Relaxed point defects in Y3Cu3Sb4 (I-43d)

Each is one defect in a periodic cell, named by the atoms that it adds and removes. Nearby atoms may have rearranged, and its site needn't be the most stable one. Unless it was free, the lattice is the bulk crystal's, which may come from another functional.

One interstitial Cu atom (Cu19Sb24Y18, charge +1), loosely relaxed in r2SCAN:
61
Lattice="0 0 -9.5691 0 9.5691 0 14.3536 4.7845 -4.7845" pbc="T T T"
Sb 13.583 8.827 -13.612
Y 14.325 11.954 -13.194
Sb 11.167 12.696 -12.725
Y 8.384 4.86 -11.994
Cu 13.146 4.75 -11.946
Y 10.912 9.566 -11.835
Sb 11.222 6.433 -11.232
Sb 7.914 7.959 -11.234
Y 4.759 7.18 -10.773
Cu 9.556 11.988 -10.76
Sb 5.528 4.025 -10.333
Sb 4.021 10.321 -10.33
Sb 13.637 10.332 -10.327
Y 2.382 3.58 -9.571
Cu 7.144 5.991 -9.592
Cu 2.39 8.377 -9.586
Y 11.954 13.156 -9.577
Cu 12.022 8.377 -9.526
Y 7.158 10.718 -9.518
Sb 8.788 4.07 -8.866
Sb 0.735 0.738 -8.815
Sb 10.302 10.341 -8.81
Y 9.544 7.186 -8.516
Cu 4.797 2.379 -8.373
Sb 3.121 6.424 -7.96
Sb 12.745 6.422 -7.949
Sb 6.41 7.924 -7.938
Cu 1.19 4.793 -7.204
Y 5.94 4.781 -7.193
Cu 10.76 4.871 -7.248
Y 3.546 9.573 -7.2
Y 13.268 9.599 -7.197
Cu 8.402 9.532 -7.066
Sb 3.131 3.142 -6.434
Sb 6.432 11.196 -6.409
Sb 12.683 12.709 -6.445
Y 9.546 12.12 -6.18
Y 0.002 2.386 -6.008
Cu 4.728 7.173 -6.014
Cu 14.347 7.174 -5.963
Sb 10.566 8.58 -5.779
Sb 8.811 5.578 -5.551
Sb 0.747 8.815 -5.55
Cu 2.375 1.201 -4.788
Cu 7.172 3.62 -4.812
Y 11.984 5.859 -4.777
Y 2.376 5.978 -4.797
Y 7.04 8.221 -4.788
Cu 11.86 10.747 -4.816
Cu 9.207 9.975 -4.441
Sb 5.495 5.532 -4.05
Sb 3.988 8.826 -4.039
Y 4.73 2.407 -3.626
Cu 0.021 7.203 -3.602
Cu 9.611 7.288 -3.631
Sb 1.62 3.141 -3.139
Sb 7.789 11.349 -3.031
Cu 3.572 4.776 -2.389
Y 1.169 9.573 -2.396
Cu 5.945 9.58 -2.404
Sb 1.643 6.431 -1.652

Sb in place of one Cu atom (Cu17Sb25Y18, charge +1, atomic moments summing to 0.6 μB), relaxed in r2SCAN:
60
Lattice="0 0 -9.5691 0 9.5691 0 14.3536 4.7845 -4.7845" pbc="T T T"
Sb 13.592 8.81 -13.626
Sb 11.237 12.731 -12.64
Y 8.36 4.777 -11.972
Y 10.811 9.57 -11.978
Cu 13.189 4.784 -11.945
Sb 11.22 6.417 -11.228
Sb 7.916 7.917 -11.204
Y 4.738 7.136 -10.833
Cu 9.551 11.965 -10.741
Sb 5.515 3.995 -10.353
Sb 4.013 10.288 -10.361
Sb 13.599 10.326 -10.334
Y 2.364 3.609 -9.585
Cu 7.144 5.927 -9.593
Cu 12.05 8.31 -9.616
Cu 2.389 8.352 -9.603
Y 7.108 10.742 -9.612
Y 11.984 13.243 -9.559
Sb 10.673 10.378 -9
Sb 0.754 0.747 -8.832
Sb 8.777 4.003 -8.797
Y 9.524 7.209 -8.5
Cu 4.715 2.363 -8.436
Y 0.026 7.193 -8.353
Sb 3.13 6.404 -7.966
Sb 6.203 7.793 -8.025
Sb 12.721 6.431 -7.939
Cu 1.176 4.785 -7.187
Y 5.866 4.757 -7.209
Cu 10.733 4.859 -7.221
Y 3.484 9.553 -7.198
Y 13.239 9.575 -7.2
Sb 8.589 9.874 -7.042
Sb 3.128 3.139 -6.442
Sb 12.74 12.746 -6.44
Sb 6.097 11.257 -6.348
Y 0.032 2.384 -6.003
Cu 4.708 7.155 -5.976
Y 9.704 12.2 -5.712
Sb 8.782 5.614 -5.558
Sb 0.76 8.816 -5.535
Sb 10.663 8.727 -5.397
Cu 2.396 1.198 -4.781
Cu 7.148 3.602 -4.806
Y 2.37 5.924 -4.793
Y 11.988 5.881 -4.781
Y 7.1 8.254 -4.783
Cu 12.054 10.826 -4.764
Sb 5.499 5.524 -4.043
Sb 4.001 8.81 -4.043
Cu 0.027 7.184 -3.61
Cu 9.578 7.18 -3.586
Y 4.755 2.389 -3.543
Sb 1.62 3.126 -3.153
Sb 7.947 11.189 -3.172
Cu 3.557 4.757 -2.4
Cu 5.98 9.549 -2.432
Y 1.184 9.563 -2.4
Sb 1.627 6.41 -1.66
Cu 0.012 2.379 -1.199

Y in place of one Sb atom (Cu18Sb23Y19, charge +2), loosely relaxed in r2SCAN:
60
Lattice="0 0 -9.5691 0 9.5691 0 14.3536 4.7845 -4.7845" pbc="T T T"
Sb 13.645 8.748 -13.638
Y 14.329 11.941 -13.104
Sb 11.212 12.711 -12.684
Y 8.356 4.786 -11.986
Cu 13.089 4.839 -11.911
Y 10.706 9.59 -11.949
Sb 11.179 6.452 -11.195
Sb 7.921 7.944 -11.198
Y 4.828 7.142 -10.856
Cu 9.533 11.97 -10.764
Sb 5.524 4.021 -10.364
Y 14.19 7.22 -10.431
Sb 3.935 10.268 -10.304
Sb 13.577 10.318 -10.308
Y 2.408 3.932 -9.745
Cu 7.188 5.967 -9.592
Y 7.126 10.732 -9.584
Cu 2.411 8.334 -9.509
Cu 11.871 8.419 -9.534
Y 11.923 13.094 -9.498
Sb 8.817 4.056 -8.843
Sb 10.264 10.341 -8.804
Cu 4.711 2.373 -8.458
Y 1.108 1.102 -8.439
Y 9.545 7.178 -8.314
Sb 3.133 6.403 -7.913
Sb 12.686 6.466 -7.853
Sb 6.462 7.861 -7.933
Cu 1.139 4.72 -7.187
Y 5.998 4.724 -7.233
Cu 10.77 4.778 -7.169
Cu 8.353 9.561 -7.157
Y 13.134 9.612 -7.18
Y 3.929 9.421 -7.145
Sb 3.006 3.001 -6.569
Sb 6.443 11.224 -6.477
Sb 12.749 12.728 -6.372
Cu 4.831 7.072 -5.982
Y 9.584 11.959 -5.984
Sb 0.707 8.858 -5.613
Sb 8.842 5.522 -5.517
Sb 10.3 8.837 -5.515
Cu 2.383 1.135 -4.849
Cu 7.202 3.56 -4.814
Y 2.368 5.964 -4.822
Y 11.975 5.995 -4.792
Y 7.179 8.344 -4.768
Cu 11.972 10.753 -4.756
Sb 5.548 5.479 -4.094
Sb 4.039 8.776 -4.071
Y 4.771 2.355 -3.659
Cu 0.001 7.188 -3.599
Cu 9.592 7.178 -3.577
Sb 1.656 3.142 -3.178
Sb 7.89 11.21 -3.145
Cu 3.623 4.787 -2.509
Y 1.201 9.576 -2.387
Cu 5.941 9.569 -2.409
Sb 1.673 6.502 -1.69
Cu 0.083 2.399 -1.209

Y in place of one Sb atom (Cu18Sb23Y19, charge +4), loosely relaxed in r2SCAN:
60
Lattice="0 0 -9.5691 0 9.5691 0 14.3536 4.7845 -4.7845" pbc="T T T"
Sb 13.654 8.747 -13.633
Y 14.299 11.936 -13.095
Sb 11.224 12.698 -12.681
Y 8.349 4.778 -11.982
Cu 13.108 4.838 -11.937
Y 10.689 9.582 -11.941
Sb 11.212 6.46 -11.228
Sb 7.919 7.925 -11.193
Y 4.842 7.149 -10.832
Cu 9.537 11.964 -10.764
Y 14.209 7.22 -10.411
Sb 5.513 4.034 -10.345
Sb 3.93 10.289 -10.297
Sb 13.59 10.288 -10.298
Y 2.453 4.007 -9.696
Cu 7.188 5.959 -9.583
Y 7.144 10.718 -9.577
Cu 2.413 8.332 -9.538
Cu 11.871 8.41 -9.541
Y 11.929 13.101 -9.508
Sb 8.836 4.061 -8.869
Sb 10.269 10.329 -8.802
Y 1.126 1.154 -8.485
Cu 4.723 2.378 -8.45
Cu 14.343 11.963 -8.407
Y 9.535 7.178 -8.317
Sb 3.104 6.449 -7.892
Sb 12.672 6.438 -7.856
Sb 6.461 7.859 -7.922
Cu 1.141 4.727 -7.178
Y 5.992 4.724 -7.213
Cu 10.752 4.757 -7.179
Cu 8.359 9.551 -7.154
Y 13.121 9.63 -7.181
Y 3.956 9.44 -7.124
Sb 3.01 3.018 -6.567
Sb 6.46 11.234 -6.482
Sb 12.736 12.718 -6.387
Cu 4.817 7.076 -5.972
Y 9.594 11.943 -5.975
Sb 0.723 8.861 -5.636
Sb 8.832 5.506 -5.51
Sb 10.288 8.826 -5.496
Cu 2.399 1.141 -4.871
Cu 7.203 3.559 -4.812
Y 2.377 5.959 -4.817
Y 11.917 5.975 -4.805
Y 7.167 8.358 -4.759
Cu 11.968 10.734 -4.752
Sb 5.54 5.484 -4.088
Sb 4.038 8.79 -4.067
Y 4.781 2.365 -3.675
Cu 9.566 7.174 -3.569
Sb 1.689 3.098 -3.137
Sb 7.88 11.218 -3.133
Cu 3.623 4.774 -2.501
Y 1.209 9.543 -2.462
Cu 5.935 9.565 -2.398
Sb 1.653 6.505 -1.698
Cu 0.044 2.424 -1.248

Y in place of one Sb atom (Cu18Sb23Y19, charge -2), relaxed in r2SCAN:
60
Lattice="0 0 -9.5691 0 9.5691 0 14.3536 4.7845 -4.7845" pbc="T T T"
Sb 13.635 8.765 -13.642
Sb 11.209 12.712 -12.668
Y 8.374 4.782 -11.978
Y 10.702 9.572 -11.956
Cu 13.111 4.868 -11.938
Sb 7.93 7.937 -11.21
Sb 11.134 6.431 -11.146
Y 4.793 7.135 -10.815
Cu 9.54 11.964 -10.763
Y 14.174 7.198 -10.469
Sb 5.56 3.984 -10.371
Sb 3.92 10.289 -10.318
Sb 13.571 10.336 -10.314
Y 2.434 3.917 -9.746
Cu 7.186 5.961 -9.606
Y 7.129 10.742 -9.59
Cu 2.378 8.351 -9.502
Cu 11.87 8.437 -9.524
Y 11.934 13.147 -9.53
Sb 8.788 4.031 -8.824
Sb 10.26 10.352 -8.798
Y 1.09 1.111 -8.477
Cu 4.695 2.355 -8.44
Y 9.558 7.163 -8.372
Cu 14.336 12.004 -8.381
Y 0.024 7.263 -8.344
Sb 3.185 6.368 -7.924
Sb 12.682 6.474 -7.869
Sb 6.455 7.856 -7.932
Cu 1.135 4.719 -7.197
Y 5.964 4.717 -7.225
Cu 10.77 4.783 -7.164
Cu 8.363 9.551 -7.161
Y 13.159 9.618 -7.181
Y 3.842 9.39 -7.147
Sb 3.037 3.025 -6.535
Sb 6.428 11.198 -6.463
Sb 12.756 12.742 -6.374
Cu 4.854 7.064 -5.965
Y 9.586 11.956 -5.971
Sb 0.719 8.837 -5.617
Sb 8.828 5.53 -5.535
Sb 10.327 8.823 -5.532
Cu 2.37 1.135 -4.851
Cu 7.195 3.558 -4.81
Y 2.375 5.946 -4.839
Y 12.037 5.986 -4.753
Y 7.176 8.366 -4.777
Cu 11.982 10.77 -4.755
Sb 5.572 5.477 -4.076
Sb 4.02 8.764 -4.052
Y 4.76 2.338 -3.634
Cu 9.591 7.166 -3.598
Sb 1.64 3.175 -3.183
Sb 7.905 11.191 -3.162
Cu 3.631 4.788 -2.511
Cu 5.944 9.554 -2.392
Y 1.199 9.591 -2.324
Sb 1.671 6.493 -1.7
Cu 0.071 2.379 -1.207

Y in place of one Sb atom (Cu18Sb23Y19, charge +3, atomic moments summing to 0.6 μB), loosely relaxed in r2SCAN:
60
Lattice="0 0 -9.5691 0 9.5691 0 14.3536 4.7845 -4.7845" pbc="T T T"
Sb 13.649 8.743 -13.625
Y 14.314 11.934 -13.097
Sb 11.218 12.701 -12.684
Y 8.349 4.781 -11.985
Cu 13.092 4.835 -11.916
Y 10.694 9.584 -11.943
Sb 11.192 6.456 -11.211
Sb 7.916 7.933 -11.199
Y 4.832 7.145 -10.841
Cu 9.534 11.967 -10.765
Sb 5.523 4.024 -10.359
Y 14.204 7.228 -10.406
Sb 3.919 10.287 -10.296
Sb 13.578 10.308 -10.309
Y 2.441 3.974 -9.721
Cu 7.189 5.963 -9.588
Y 7.135 10.725 -9.579
Cu 2.412 8.336 -9.518
Cu 11.871 8.415 -9.535
Y 11.924 13.091 -9.505
Sb 8.822 4.056 -8.853
Sb 10.269 10.336 -8.803
Cu 4.72 2.377 -8.455
Y 1.097 1.13 -8.441
Cu 14.351 11.971 -8.401
Y 9.539 7.177 -8.316
Sb 3.122 6.425 -7.9
Sb 12.678 6.449 -7.858
Sb 6.465 7.859 -7.93
Cu 1.144 4.72 -7.18
Y 5.994 4.727 -7.228
Cu 10.759 4.767 -7.176
Cu 8.358 9.556 -7.155
Y 13.139 9.62 -7.185
Y 3.954 9.426 -7.131
Sb 3.013 3.003 -6.57
Sb 6.456 11.233 -6.482
Sb 12.743 12.722 -6.385
Cu 4.828 7.072 -5.975
Y 9.59 11.95 -5.979
Sb 0.723 8.857 -5.631
Sb 8.831 5.519 -5.522
Sb 10.299 8.826 -5.508
Cu 2.397 1.133 -4.865
Cu 7.204 3.56 -4.814
Y 2.372 5.954 -4.821
Y 11.93 5.988 -4.795
Y 7.17 8.353 -4.765
Cu 11.974 10.74 -4.755
Sb 5.547 5.48 -4.091
Sb 4.031 8.773 -4.061
Y 4.777 2.359 -3.668
Cu 9.574 7.176 -3.573
Sb 1.682 3.124 -3.165
Sb 7.882 11.215 -3.138
Cu 3.628 4.785 -2.505
Y 1.203 9.569 -2.43
Cu 5.932 9.567 -2.4
Sb 1.666 6.511 -1.7
Cu 0.064 2.423 -1.232

Y in place of one Sb atom (Cu18Sb23Y19, charge +1, atomic moments summing to 0.6 μB), loosely relaxed in r2SCAN:
60
Lattice="0 0 -9.5691 0 9.5691 0 14.3536 4.7845 -4.7845" pbc="T T T"
Sb 13.641 8.758 -13.64
Y 14.344 11.977 -13.113
Sb 11.207 12.715 -12.676
Y 8.374 4.785 -11.985
Cu 13.104 4.856 -11.921
Y 10.7 9.582 -11.949
Sb 11.154 6.44 -11.17
Sb 7.915 7.94 -11.207
Y 4.818 7.141 -10.839
Cu 9.534 11.97 -10.761
Sb 5.534 4.012 -10.371
Y 14.179 7.211 -10.435
Sb 3.942 10.266 -10.306
Sb 13.571 10.328 -10.318
Y 2.405 3.93 -9.749
Cu 7.189 5.96 -9.591
Y 7.128 10.734 -9.584
Cu 2.404 8.336 -9.502
Cu 11.871 8.429 -9.529
Y 11.927 13.115 -9.518
Sb 8.804 4.039 -8.823
Sb 10.259 10.349 -8.8
Y 1.103 1.102 -8.462
Cu 4.706 2.372 -8.455
Y 9.552 7.175 -8.339
Sb 3.158 6.386 -7.921
Sb 12.686 6.472 -7.853
Sb 6.464 7.86 -7.932
Cu 1.135 4.724 -7.19
Y 5.981 4.719 -7.231
Cu 10.772 4.781 -7.167
Y 3.916 9.404 -7.153
Cu 8.356 9.56 -7.158
Y 13.134 9.614 -7.181
Sb 3.004 2.999 -6.566
Sb 6.435 11.214 -6.465
Sb 12.745 12.731 -6.375
Cu 4.836 7.07 -5.973
Y 9.578 11.958 -5.974
Sb 0.71 8.855 -5.612
Sb 8.842 5.528 -5.528
Sb 10.309 8.834 -5.519
Cu 2.386 1.129 -4.847
Cu 7.203 3.563 -4.812
Y 2.361 5.947 -4.829
Y 12.005 5.99 -4.767
Y 7.182 8.353 -4.773
Cu 11.975 10.761 -4.749
Sb 5.551 5.477 -4.088
Sb 4.034 8.769 -4.063
Y 4.767 2.351 -3.663
Cu 0.001 7.195 -3.6
Cu 9.596 7.176 -3.587
Sb 1.652 3.155 -3.188
Sb 7.896 11.202 -3.149
Cu 3.624 4.788 -2.508
Y 1.193 9.582 -2.364
Cu 5.94 9.567 -2.407
Sb 1.675 6.498 -1.696
Cu 0.091 2.402 -1.21

Y in place of one Sb atom (Cu18Sb23Y19, charge -1, atomic moments summing to 0.7 μB), loosely relaxed in r2SCAN:
60
Lattice="0 0 -9.5691 0 9.5691 0 14.3536 4.7845 -4.7845" pbc="T T T"
Sb 13.639 8.774 -13.635
Sb 11.2 12.716 -12.663
Y 8.389 4.782 -11.985
Y 10.705 9.57 -11.951
Cu 13.108 4.868 -11.93
Sb 7.915 7.934 -11.213
Sb 11.135 6.432 -11.144
Y 4.802 7.135 -10.821
Cu 9.534 11.964 -10.759
Y 14.174 7.201 -10.468
Sb 5.542 4 -10.37
Sb 3.953 10.263 -10.31
Sb 13.57 10.338 -10.317
Y 2.398 3.915 -9.742
Cu 7.19 5.954 -9.592
Y 7.126 10.74 -9.585
Cu 2.386 8.33 -9.521
Cu 11.872 8.437 -9.524
Y 11.934 13.132 -9.529
Sb 8.8 4.03 -8.812
Sb 10.257 10.353 -8.798
Y 1.105 1.069 -8.479
Cu 4.698 2.369 -8.446
Y 9.555 7.168 -8.371
Y 0.006 7.255 -8.34
Sb 3.178 6.377 -7.935
Sb 12.684 6.479 -7.867
Sb 6.457 7.861 -7.931
Cu 1.136 4.736 -7.191
Y 5.956 4.72 -7.226
Cu 10.779 4.787 -7.16
Y 3.855 9.408 -7.164
Cu 8.361 9.555 -7.16
Y 13.148 9.613 -7.181
Sb 3.018 3.019 -6.543
Sb 6.435 11.204 -6.459
Sb 12.748 12.738 -6.373
Cu 4.84 7.074 -5.97
Y 9.58 11.954 -5.96
Sb 0.703 8.849 -5.598
Sb 8.844 5.531 -5.539
Sb 10.321 8.83 -5.528
Cu 2.375 1.134 -4.844
Cu 7.202 3.565 -4.814
Y 2.366 5.931 -4.84
Y 7.177 8.362 -4.781
Y 12.051 5.994 -4.741
Cu 11.982 10.771 -4.746
Sb 5.559 5.477 -4.082
Sb 4.024 8.767 -4.056
Y 4.756 2.342 -3.665
Cu 0 7.204 -3.592
Cu 9.599 7.173 -3.599
Sb 1.641 3.174 -3.197
Sb 7.899 11.194 -3.156
Cu 3.629 4.78 -2.509
Cu 5.943 9.559 -2.404
Y 1.205 9.584 -2.324
Sb 1.684 6.478 -1.703
Cu 0.08 2.397 -1.212

Y in place of one Cu atom (Cu17Sb24Y19, charge +1, atomic moments summing to 0.8 μB), loosely relaxed in r2SCAN:
60
Lattice="0 0 -9.5691 0 9.5691 0 14.3536 4.7845 -4.7845" pbc="T T T"
Sb 13.624 8.815 -13.602
Sb 11.257 12.738 -12.713
Y 8.365 4.798 -11.977
Cu 13.195 4.777 -11.961
Y 10.867 9.571 -11.967
Sb 11.269 6.41 -11.22
Sb 7.934 7.931 -11.147
Y 4.745 7.164 -10.811
Cu 9.603 12.012 -10.843
Sb 5.482 4.043 -10.344
Sb 4.027 10.311 -10.33
Sb 13.645 10.318 -10.338
Y 7.102 11.009 -9.783
Y 2.367 3.587 -9.558
Cu 7.154 5.911 -9.617
Cu 2.404 8.364 -9.582
Cu 12.056 8.369 -9.598
Y 11.994 13.167 -9.585
Sb 10.444 10.415 -8.953
Sb 0.76 0.751 -8.826
Sb 8.796 3.994 -8.832
Y 9.678 6.997 -8.602
Cu 4.741 2.39 -8.384
Y 0.026 7.175 -8.367
Sb 6.276 7.742 -8.013
Sb 3.108 6.413 -7.932
Sb 12.736 6.423 -7.917
Cu 1.193 4.785 -7.19
Y 5.841 4.771 -7.177
Cu 10.769 4.777 -7.195
Y 3.547 9.562 -7.185
Y 8.293 9.551 -7.234
Y 13.143 9.578 -7.186
Sb 3.11 3.148 -6.428
Sb 12.732 12.72 -6.438
Sb 6.328 11.36 -6.348
Y 0.028 2.388 -6.003
Cu 4.725 7.166 -5.963
Y 9.661 12.092 -5.776
Sb 8.813 5.585 -5.558
Sb 0.767 8.814 -5.535
Sb 10.399 8.801 -5.411
Cu 2.395 1.204 -4.776
Cu 7.174 3.667 -4.759
Y 2.365 5.956 -4.789
Y 11.976 5.965 -4.779
Cu 12.048 10.78 -4.755
Y 7.109 8.157 -4.613
Sb 5.485 5.523 -4.019
Sb 4.012 8.834 -4.044
Y 4.753 2.407 -3.568
Cu 0.024 7.166 -3.596
Cu 9.605 7.153 -3.53
Sb 7.94 11.224 -3.212
Sb 1.615 3.135 -3.142
Cu 3.544 4.768 -2.389
Y 1.179 9.562 -2.391
Cu 5.976 9.578 -2.412
Sb 1.633 6.415 -1.643
Cu 0.014 2.404 -1.19

Sb in place of one Cu atom (Cu35Sb49Y36, charge +4), relaxed in r2SCAN:
120
Lattice="-9.5691 0 9.5691 -9.5691 0 -9.5691 -4.7845 -14.3536 -4.7845" pbc="T T T"
Sb -13.622 -13.606 -13.61
Cu -13.145 -9.55 -11.97
Y -14.349 -11.963 -10.772
Cu -11.978 -13.147 -9.552
Cu -16.721 -10.755 -9.583
Y -11.952 -8.349 -9.58
Cu -11.946 -3.601 -9.567
Sb -10.303 -5.524 -8.821
Cu -14.342 -7.189 -8.376
Y -9.565 -2.391 -8.367
Y -9.596 -11.948 -8.273
Sb -15.962 -12.703 -7.948
Sb -12.713 -11.197 -7.922
Cu -17.933 -14.336 -7.183
Y -15.522 -9.569 -7.18
Cu -10.759 -9.543 -7.19
Y -13.152 -4.792 -7.182
Cu -8.363 -4.805 -7.18
Cu -10.768 -0.004 -7.178
Sb -12.697 -7.913 -6.441
Sb -15.992 -6.453 -6.438
Cu -14.312 -11.954 -5.968
Y -9.556 -7.173 -5.973
Cu -14.338 -2.419 -5.973
Sb -19.912 -13.604 -5.555
Sb -10.322 -13.59 -5.527
Sb -18.414 -10.291 -5.539
Sb -8.806 -10.305 -5.528
Sb -10.319 -4.027 -5.544
Sb -8.835 -0.764 -5.533
Y -16.818 -12.974 -4.911
Y -7.169 -13.146 -4.783
Y -11.924 -10.643 -4.789
Cu -16.737 -8.387 -4.789
Cu -7.172 -8.368 -4.779
Cu -11.949 -5.983 -4.799
Y -16.7 -3.72 -4.792
Y -7.214 -3.627 -4.765
Y -11.957 -1.215 -4.794
Sb -13.31 -13.561 -4.157
Sb -15.107 -0.753 -4.051
Sb -15.096 -10.338 -4.012
Sb -5.537 -10.318 -4.027
Sb -13.587 -4.057 -4.039
Sb -4.062 -4.079 -4.038
Sb -5.566 -0.747 -4.018
Cu -19.224 -11.934 -3.655
Cu -9.549 -11.938 -3.595
Y -14.347 -7.188 -3.602
Y -4.775 -7.183 -3.587
Cu -9.586 -2.408 -3.58
Sb -20.769 -7.912 -3.155
Sb -11.205 -7.909 -3.143
Sb -17.491 -6.432 -3.147
Sb -7.92 -6.434 -3.134
Cu -13.153 -9.552 -2.385
Y -8.367 -9.561 -2.389
Y -17.967 -9.513 -2.416
Cu -15.54 -4.817 -2.385
Y -10.78 -4.79 -2.394
Cu -5.974 -4.809 -2.376
Y -8.389 -0.023 -2.437
Cu -3.579 -0.021 -2.403
Sb -17.493 -3.165 -1.658
Sb -7.9 -3.153 -1.669
Sb -7.906 -12.709 -1.643
Sb -17.794 -12.574 -1.615
Sb -20.76 -11.221 -1.628
Sb -11.18 -11.189 -1.646
Sb -11.222 -1.632 -1.617
Y -14.381 -2.409 -1.304
Cu -19.143 -7.156 -1.198
Cu -9.567 -7.17 -1.2
Y -4.744 -2.426 -1.197
Y -14.263 -11.836 -1.035
Sb -5.517 -8.819 -0.754
Sb -15.123 -8.805 -0.75
Sb -13.605 -5.553 -0.743
Sb -4.022 -5.548 -0.745
Cu -11.887 -13.106 0.022
Cu -16.775 -10.77 -0.013
Y -11.951 -8.356 -0.01
Y -16.744 -6.007 0.001
Y -7.168 -6.012 -0.003
Cu -12 -3.588 0.002
Cu -16.754 -1.211 -0.038
Cu -7.092 -1.246 -0.039
Sb -18.392 -8.817 0.736
Sb -8.804 -8.816 0.74
Sb -10.341 -5.544 0.74
Y -9.478 -2.524 1.038
Y -9.529 -11.93 1.197
Cu -14.353 -7.199 1.2
Sb -16.003 -12.73 1.61
Sb -6.391 -3.162 1.634
Sb -15.973 -3.136 1.614
Sb -13.023 -1.779 1.602
Sb -3.127 -1.653 1.637
Sb -12.693 -11.203 1.662
Y -13.173 -14.33 2.433
Y -15.573 -9.568 2.395
Cu -10.756 -9.552 2.372
Y -13.182 -4.841 2.412
Cu -8.363 -4.806 2.367
Y -15.684 -0.002 2.387
Sb -10.77 -0.006 2.393
Y -5.845 -0.001 2.389
Sb -12.698 -7.939 3.134
Sb -15.99 -6.44 3.145
Cu -14.378 -11.946 3.58
Y -9.564 -7.169 3.592
Cu -14.444 -2.422 3.648
Sb -10.305 -4.014 4.005
Sb -8.526 -0.802 4.157
Y -12.004 -10.733 4.757
Cu -11.943 -5.976 4.773
Y -12.041 -1.397 4.896
Cu -9.525 -2.405 5.966
Y -10.747 -4.786 7.172
Sb -11.182 -1.651 7.938

Sb in place of one Cu atom (Cu35Sb49Y36, charge +3, atomic moments summing to 0.6 μB), relaxed in r2SCAN:
120
Lattice="-9.5691 0 9.5691 -9.5691 0 -9.5691 -4.7845 -14.3536 -4.7845" pbc="T T T"
Sb -13.627 -13.607 -13.605
Cu -13.18 -9.546 -11.969
Sb -11.233 -11.192 -11.205
Y -14.358 -11.954 -10.775
Cu -11.992 -13.135 -9.561
Cu -16.735 -10.763 -9.576
Y -11.968 -8.37 -9.581
Cu -11.95 -3.602 -9.567
Sb -8.838 -8.812 -8.817
Sb -10.315 -5.527 -8.817
Cu -14.35 -7.19 -8.369
Y -9.57 -2.394 -8.363
Y -9.613 -11.945 -8.278
Sb -15.973 -12.713 -7.938
Sb -12.728 -11.194 -7.92
Cu -17.94 -14.339 -7.171
Y -15.531 -9.577 -7.172
Cu -10.776 -9.542 -7.18
Y -13.157 -4.793 -7.182
Cu -8.372 -4.804 -7.179
Cu -10.776 -0.003 -7.178
Sb -12.712 -7.92 -6.432
Sb -16.001 -6.455 -6.429
Sb -6.435 -6.441 -6.425
Cu -14.324 -11.972 -5.969
Y -9.571 -7.177 -5.974
Cu -14.342 -2.419 -5.972
Sb -19.918 -13.602 -5.546
Sb -10.313 -13.597 -5.541
Sb -18.422 -10.301 -5.53
Sb -8.817 -10.307 -5.532
Sb -10.326 -4.029 -5.54
Sb -8.844 -0.762 -5.533
Y -16.821 -12.986 -4.878
Y -7.176 -13.148 -4.786
Y -11.934 -10.676 -4.789
Cu -16.746 -8.397 -4.777
Cu -7.19 -8.368 -4.782
Cu -11.959 -5.987 -4.796
Y -16.705 -3.718 -4.789
Y -7.22 -3.623 -4.767
Y -11.964 -1.208 -4.788
Sb -13.305 -13.605 -4.193
Sb -15.104 -10.351 -4.011
Sb -5.555 -10.312 -4.031
Sb -13.599 -4.063 -4.038
Sb -4.069 -4.074 -4.039
Sb -15.109 -0.755 -4.048
Sb -5.567 -0.745 -4.025
Cu -19.234 -11.937 -3.629
Cu -9.556 -11.943 -3.599
Y -14.356 -7.196 -3.598
Y -4.792 -7.182 -3.597
Cu -9.594 -2.408 -3.577
Sb -20.79 -7.912 -3.152
Sb -11.215 -7.92 -3.142
Sb -17.497 -6.443 -3.139
Sb -7.935 -6.432 -3.135
Y -20.467 -14.341 -2.387
Sb -15.523 -14.327 -2.377
Cu -13.164 -9.566 -2.384
Y -8.376 -9.564 -2.387
Y -17.998 -9.538 -2.401
Cu -15.545 -4.822 -2.379
Y -10.79 -4.794 -2.393
Cu -5.98 -4.813 -2.376
Y -8.363 -0.028 -2.445
Cu -3.577 -0.018 -2.407
Sb -17.495 -3.168 -1.654
Sb -7.904 -3.163 -1.668
Sb -7.917 -12.713 -1.643
Sb -11.193 -11.199 -1.647
Sb -11.224 -1.632 -1.616
Sb -17.835 -12.599 -1.547
Y -14.384 -2.411 -1.294
Cu -19.156 -7.163 -1.193
Cu -9.58 -7.174 -1.197
Y -4.742 -2.428 -1.205
Y -14.299 -11.851 -1.03
Sb -15.132 -8.808 -0.748
Sb -5.541 -8.814 -0.748
Sb -13.611 -5.554 -0.737
Sb -4.027 -5.554 -0.743
Cu -7.075 -1.262 -0.058
Cu -11.899 -13.115 0.02
Cu -16.789 -10.761 -0.002
Y -11.962 -8.365 -0.007
Y -16.755 -6.014 0.003
Y -7.175 -6.021 -0.001
Cu -12 -3.586 0.007
Cu -16.757 -1.211 -0.032
Sb -8.819 -8.822 0.748
Sb -10.346 -5.543 0.744
Y -9.473 -2.509 1.039
Y -9.543 -11.935 1.209
Cu -14.362 -7.201 1.202
Sb -16.008 -12.723 1.616
Sb -6.389 -3.172 1.634
Sb -15.98 -3.136 1.619
Sb -13 -1.76 1.609
Sb -3.133 -1.652 1.637
Sb -12.7 -11.211 1.665
Y -13.178 -14.331 2.431
Y -15.583 -9.571 2.395
Cu -10.77 -9.555 2.383
Y -13.191 -4.839 2.411
Cu -8.371 -4.807 2.371
Y -5.859 -0.005 2.38
Sb -12.713 -7.941 3.141
Cu -14.382 -11.948 3.586
Y -9.572 -7.176 3.6
Cu -14.446 -2.42 3.64
Sb -10.311 -4.017 4.008
Sb -8.52 -0.828 4.151
Y -12.011 -10.732 4.775
Cu -11.953 -5.975 4.774
Y -12.039 -1.384 4.886
Cu -9.534 -2.411 5.971
Y -10.75 -4.791 7.175
Sb -11.185 -1.655 7.932
